Relaxed structures: P-3m1 SrMg2Sb2(0001) on P63/mmc WSe2(0001)

4 cells of SrMg2Sb2(0001) on 9 of WSe2(0001), with [1-210] along [11-20]; the film is strained by +5.0% and +5.0% in the plane and −3.1% along its normal. The learned potential PET-MAD placed the film on the substrate, for up to three pairs of terminations. DFT then relaxed up to 6 Å on each side of the interface, with the rest of the substrate held and the rest of the film rigid, and the same atoms of each slab alone.

The interface (24 Mg, 24 Sb, 72 Se, 12 Sr and 36 W atoms), relaxed in r2SCAN+rVV10:
168
Lattice="9.8979 0 0 -4.949 8.5719 0 0 0 60.48" pbc="T T F"
Se 1.656 0.946 7.147
Se 4.955 0.946 7.147
Se 8.255 0.946 7.147
Se 0.006 3.803 7.147
Se 3.306 3.803 7.147
Se 6.605 3.803 7.147
Se -1.643 6.66 7.147
Se 1.656 6.66 7.147
Se 4.955 6.66 7.147
W 0.004 1.898 8.811
W 3.303 1.898 8.811
W 6.602 1.898 8.811
W -1.646 4.755 8.811
W 1.653 4.755 8.811
W 4.953 4.755 8.811
W -3.296 7.613 8.811
W 0.004 7.613 8.811
W 3.303 7.613 8.811
Se 1.654 0.945 10.471
Se 4.953 0.945 10.471
Se 8.252 0.945 10.471
Se 0.004 3.802 10.471
Se 3.303 3.802 10.471
Se 6.603 3.802 10.471
Se -1.646 6.66 10.471
Se 1.653 6.66 10.471
Se 4.953 6.66 10.471
Se 0 1.905 13.787
Se 3.299 1.905 13.787
Se 6.599 1.905 13.787
Se -1.65 4.762 13.787
Se 1.65 4.762 13.787
Se 4.949 4.762 13.787
Se -3.299 7.619 13.787
Se 0 7.619 13.787
Se 3.299 7.619 13.787
W 1.65 0.952 15.453
W 4.949 0.952 15.453
W 8.248 0.952 15.453
W 0 3.81 15.453
W 3.299 3.81 15.453
W 6.599 3.81 15.453
W -1.65 6.667 15.453
W 1.65 6.667 15.453
W 4.949 6.667 15.453
Se 0 1.905 17.12
Se 3.299 1.905 17.12
Se 6.599 1.905 17.12
Se -1.65 4.762 17.12
Se 1.65 4.762 17.12
Se 4.949 4.762 17.12
Se -3.299 7.619 17.12
Se 0 7.619 17.12
Se 3.299 7.619 17.12
Se 1.65 0.952 20.329
Se 4.949 0.952 20.329
Se 8.248 0.952 20.329
Se 0 3.81 20.329
Se 3.299 3.81 20.329
Se 6.599 3.81 20.329
Se -1.65 6.667 20.329
Se 1.65 6.667 20.329
Se 4.949 6.667 20.329
W 0 1.905 21.995
W 3.299 1.905 21.995
W 6.599 1.905 21.995
W -1.65 4.762 21.995
W 1.65 4.762 21.995
W 4.949 4.762 21.995
W -3.299 7.619 21.995
W 0 7.619 21.995
W 3.299 7.619 21.995
Se 1.65 0.952 23.661
Se 4.949 0.952 23.661
Se 8.248 0.952 23.661
Se 0 3.81 23.661
Se 3.299 3.81 23.661
Se 6.599 3.81 23.661
Se -1.65 6.667 23.661
Se 1.65 6.667 23.661
Se 4.949 6.667 23.661
Se -0.011 1.903 26.885
Se 3.304 1.901 26.931
Se 6.573 1.901 26.933
Se -1.667 4.746 26.93
Se 1.645 4.747 26.93
Se 4.938 4.731 26.938
Se -3.301 7.598 26.89
Se -0.011 7.611 26.931
Se 3.279 7.598 26.891
W 1.63 0.934 28.547
W 8.247 0.934 28.549
W 4.938 0.932 28.611
W -0.011 3.791 28.583
W 3.281 3.797 28.614
W 6.595 3.797 28.614
W -1.664 6.655 28.588
W 1.642 6.655 28.589
W 4.938 6.665 28.556
Se -0.01 1.876 30.219
Se -3.323 7.616 30.226
Se 3.301 7.616 30.227
Se 3.26 1.872 30.263
Se 6.615 1.872 30.263
Se -1.645 4.755 30.273
Se 1.623 4.754 30.274
Se 4.938 4.778 30.265
Se -0.012 7.593 30.274
Mg 2.474 1.322 33.209
Mg 7.353 1.323 33.204
Mg 4.914 5.55 33.183
Mg -0.036 5.584 33.19
Sb -0.035 2.736 33.803
Sb -2.502 7.011 33.795
Sb 2.433 7.012 33.794
Sb 4.914 2.733 33.863
Sr 2.434 4.164 35.819
Sr 7.392 4.164 35.82
Sr -0.035 8.436 35.817
Sr 4.913 8.441 35.798
Sb 2.44 1.3 37.747
Sb 7.389 1.3 37.747
Sb -0.035 5.586 37.747
Sb 4.914 5.586 37.747
Mg -0.034 2.73 38.577
Mg 4.915 2.73 38.577
Mg -2.509 7.016 38.577
Mg 2.44 7.016 38.577
Mg 2.44 1.301 40.625
Mg 7.389 1.301 40.625
Mg -0.034 5.587 40.625
Mg 4.915 5.587 40.625
Sb -0.035 2.728 41.457
Sb 4.914 2.728 41.457
Sb -2.51 7.014 41.457
Sb 2.439 7.014 41.457
Sr 2.44 4.157 43.394
Sr 7.389 4.157 43.394
Sr -0.034 8.443 43.394
Sr 4.915 8.443 43.394
Sb 2.44 1.3 45.331
Sb 7.389 1.3 45.331
Sb -0.035 5.586 45.331
Sb 4.914 5.586 45.331
Mg -0.034 2.73 46.162
Mg 4.915 2.73 46.162
Mg -2.509 7.016 46.162
Mg 2.44 7.016 46.162
Mg 2.44 1.301 48.209
Mg 7.389 1.301 48.209
Mg -0.034 5.587 48.209
Mg 4.915 5.587 48.209
Sb -0.035 2.728 49.041
Sb 4.914 2.728 49.041
Sb -2.51 7.014 49.041
Sb 2.439 7.014 49.041
Sr 2.438 4.161 50.941
Sr 7.387 4.161 50.941
Sr -0.036 8.447 50.941
Sr 4.913 8.447 50.941
Sb 2.436 1.3 52.979
Sb 7.385 1.3 52.979
Sb -0.039 5.586 52.979
Sb 4.91 5.586 52.979
Mg -0.041 2.728 53.415
Mg 4.908 2.728 53.415
Mg -2.515 7.014 53.415
Mg 2.434 7.014 53.415

The strained slab of P-3m1 SrMg2Sb2(0001) alone (24 Mg, 24 Sb and 12 Sr atoms), relaxed in r2SCAN+rVV10:
60
Lattice="9.8979 0 0 -4.949 8.5719 0 0 0 33.6" pbc="T T F"
Mg 2.437 1.301 6.786
Mg 7.386 1.298 6.782
Mg -0.037 5.586 6.784
Mg 4.91 5.585 6.784
Sb -0.036 2.728 7.211
Sb 4.914 2.728 7.216
Sb -2.512 7.014 7.212
Sb 2.437 7.013 7.213
Sr 2.439 4.15 9.249
Sr 7.386 4.146 9.247
Sr -0.036 8.434 9.25
Sr 4.914 8.433 9.251
Sb 2.438 1.29 11.149
Sb 7.387 1.29 11.149
Sb -0.037 5.576 11.149
Sb 4.912 5.576 11.149
Mg -0.036 2.72 11.98
Mg 4.913 2.72 11.98
Mg -2.51 7.006 11.98
Mg 2.439 7.006 11.98
Mg 2.439 1.291 14.027
Mg 7.388 1.291 14.027
Mg -0.036 5.577 14.027
Mg 4.913 5.577 14.027
Sb -0.037 2.719 14.859
Sb 4.912 2.719 14.859
Sb -2.511 7.005 14.859
Sb 2.437 7.005 14.859
Sr 2.438 4.148 16.797
Sr 7.387 4.148 16.797
Sr -0.036 8.434 16.797
Sr 4.913 8.434 16.797
Sb 2.438 1.29 18.734
Sb 7.387 1.29 18.734
Sb -0.037 5.576 18.734
Sb 4.912 5.576 18.734
Mg -0.036 2.72 19.565
Mg 4.913 2.72 19.565
Mg -2.51 7.006 19.565
Mg 2.439 7.006 19.565
Mg 2.439 1.291 21.612
Mg 7.388 1.291 21.612
Mg -0.036 5.577 21.612
Mg 4.913 5.577 21.612
Sb -0.037 2.719 22.444
Sb 4.912 2.719 22.444
Sb -2.511 7.005 22.444
Sb 2.437 7.005 22.444
Sr 2.437 4.152 24.344
Sr 7.386 4.152 24.344
Sr -0.038 8.438 24.344
Sr 4.911 8.438 24.344
Sb 2.434 1.29 26.382
Sb 7.383 1.29 26.382
Sb -0.041 5.576 26.382
Sb 4.908 5.576 26.382
Mg -0.042 2.718 26.817
Mg 4.907 2.718 26.817
Mg -2.517 7.004 26.817
Mg 2.432 7.004 26.817
